Relaxed surfaces of TlSb (Fm-3m)

Miller indices refer to the conventional cell with roughly a = 6.3 Å. A slab's termination, or an adsorbate's site, needn't be the most stable one. Unless it was free, the lattice is the bulk crystal's, which may come from another functional.

A (210) slab (11 Sb and 11 Tl atoms), relaxed in r2SCAN with the first 6 atoms held:
22
Lattice="6.214 0 0 -3.107 6.9475 0 0 0 28.295" pbc="T T F"
Sb 0 4.169 12.758
Tl 3.107 4.169 12.758
Sb 0 0 14.148
Tl 3.107 0 14.148
Tl 0 2.779 15.537
Sb 3.107 2.779 15.537
Sb 3.107 1.989 6.69
Tl 0 2.026 7.017
Sb 3.107 6.388 8.662
Tl 0 6.748 8.733
Tl 3.107 3.506 9.189
Sb 0 3.842 9.984
Tl 0 0.902 11.239
Sb 3.107 1.435 11.407
Sb 0 5.513 16.888
Tl 3.107 6.045 17.056
Sb 3.107 3.106 18.311
Tl 0 3.441 19.106
Tl 3.107 0.2 19.563
Sb 0 0.559 19.633
Tl 3.107 4.921 21.278
Sb 0 4.958 21.605

A (211) slab (12 Sb and 12 Tl atoms), relaxed in r2SCAN with the first 10 atoms held:
24
Lattice="4.394 0 0 0 10.763 0 0 0 29.6212" pbc="T T F"
Sb 0 1.794 12.274
Tl 0 7.175 12.274
Tl 2.197 3.588 13.542
Sb 2.197 8.969 13.542
Tl 0 0 14.811
Sb 0 5.382 14.811
Sb 2.197 1.794 16.079
Tl 2.197 7.175 16.079
Tl 0 3.588 17.347
Sb 0 8.969 17.347
Tl 0 0.271 7.437
Sb 2.197 2.591 7.559
Tl 2.197 8.674 8.871
Tl 0 4.316 9.008
Tl 2.197 1.476 10.22
Sb 2.197 5.961 10.507
Sb 0 9.969 11.029
Tl 2.197 1.059 18.951
Sb 2.197 5.705 19.036
Sb 2.197 8.597 19.304
Sb 0 2.018 20.77
Tl 0 5.12 20.843
Tl 2.197 3.021 22.801
Sb 0 4.857 23.698

A (100) slab (5 Sb and 5 Tl atoms), relaxed in r2SCAN with the first 2 atoms held:
10
Lattice="4.394 0 0 0 4.394 0 0 0 26.8281" pbc="T T F"
Tl 0 0 13.414
Sb 2.197 2.197 13.414
Sb 2.197 2.197 7.212
Tl 0 0 7.29
Tl 2.197 2.197 10.242
Sb 0 0 10.483
Sb 0 0 16.345
Tl 2.197 2.197 16.586
Tl 0 0 19.538
Sb 2.197 2.197 19.616
